Relaxed surfaces of PbTi2Cu4 (Cmcm)

Miller indices refer to the conventional cell with roughly a = 4.4 Å, b = 23.4 Å, c = 4.4 Å. A slab's termination, or an adsorbate's site, needn't be the most stable one. Unless it was free, the lattice is the bulk crystal's, which may come from another functional.

A (010) slab (8 Cu, 2 Pb and 4 Ti atoms), relaxed in r2SCAN:
14
Lattice="4.3769 0 0 0 4.3765 0 0 0 25.1557" pbc="T T F"
Pb 3.283 0 7.439
Cu 1.094 0 9.152
Cu 3.283 2.188 9.152
Ti 3.283 0 10.549
Ti 1.094 2.188 10.481
Cu 1.094 0 11.944
Cu 3.283 2.188 11.968
Cu 3.283 0 13.211
Cu 1.094 2.188 13.187
Ti 1.094 0 14.606
Ti 3.283 2.188 14.675
Cu 3.283 0 16.004
Cu 1.094 2.188 16.004
Pb 1.094 0 17.718

A (010) slab with H added as an adsorbate (16 Cu, 1 H, 4 Pb and 8 Ti atoms, net moment 0.2 μB), relaxed in r2SCAN with the first 14 atoms held:
29
Lattice="4.3769 4.3765 0 -4.3769 4.3765 0 0 0 25.1557" pbc="T T F"
Pb -1.094 4.376 6.189
Pb 3.283 4.376 6.189
Cu -1.094 2.188 7.902
Cu -3.283 4.376 7.902
Cu 1.094 4.376 7.902
Cu -1.094 6.565 7.902
Ti 1.094 2.188 9.231
Ti 1.094 6.565 9.231
Ti -1.094 4.376 9.299
Ti 3.283 4.376 9.299
Cu -1.094 2.188 10.718
Cu -3.283 4.376 10.694
Cu 1.094 4.376 10.694
Cu -1.094 6.565 10.718
Cu 1.113 2.192 11.922
Cu 3.28 4.356 11.95
Cu -1.07 4.421 11.978
Cu 1.051 6.543 11.957
Ti -1.107 2.202 13.3
Ti -3.298 4.397 13.35
Ti 1.149 4.318 13.417
Ti -1.111 6.577 13.512
H 2.179 3.287 14.748
Cu -1.092 4.253 14.702
Cu 1.214 6.563 14.696
Cu 3.325 4.637 14.846
Cu 0.827 2.147 14.858
Pb -3.2 4.29 16.476
Pb 0.822 4.655 16.557

A (010) slab (16 Cu, 4 Pb and 8 Ti atoms), relaxed in r2SCAN with the first 14 atoms held:
28
Lattice="4.3769 4.3765 0 -4.3769 4.3765 0 0 0 25.1557" pbc="T T F"
Pb -1.094 4.376 6.189
Pb 3.283 4.376 6.189
Cu -1.094 2.188 7.902
Cu -3.283 4.376 7.902
Cu 1.094 4.376 7.902
Cu -1.094 6.565 7.902
Ti 1.094 2.188 9.231
Ti 1.094 6.565 9.231
Ti -1.094 4.376 9.299
Ti 3.283 4.376 9.299
Cu -1.094 2.188 10.718
Cu -3.283 4.376 10.694
Cu 1.094 4.376 10.694
Cu -1.094 6.565 10.718
Cu 1.093 2.194 11.938
Cu 1.093 6.57 11.94
Cu -1.089 4.375 11.961
Cu 3.287 4.375 11.963
Ti -1.095 2.186 13.421
Ti -3.274 4.388 13.359
Ti 1.1 4.383 13.358
Ti -1.097 6.562 13.434
Cu 3.294 4.38 14.744
Cu 1.098 6.579 14.742
Cu 1.082 2.204 14.757
Cu -1.081 4.363 14.757
Pb -3.275 4.386 16.461
Pb 1.115 4.402 16.459
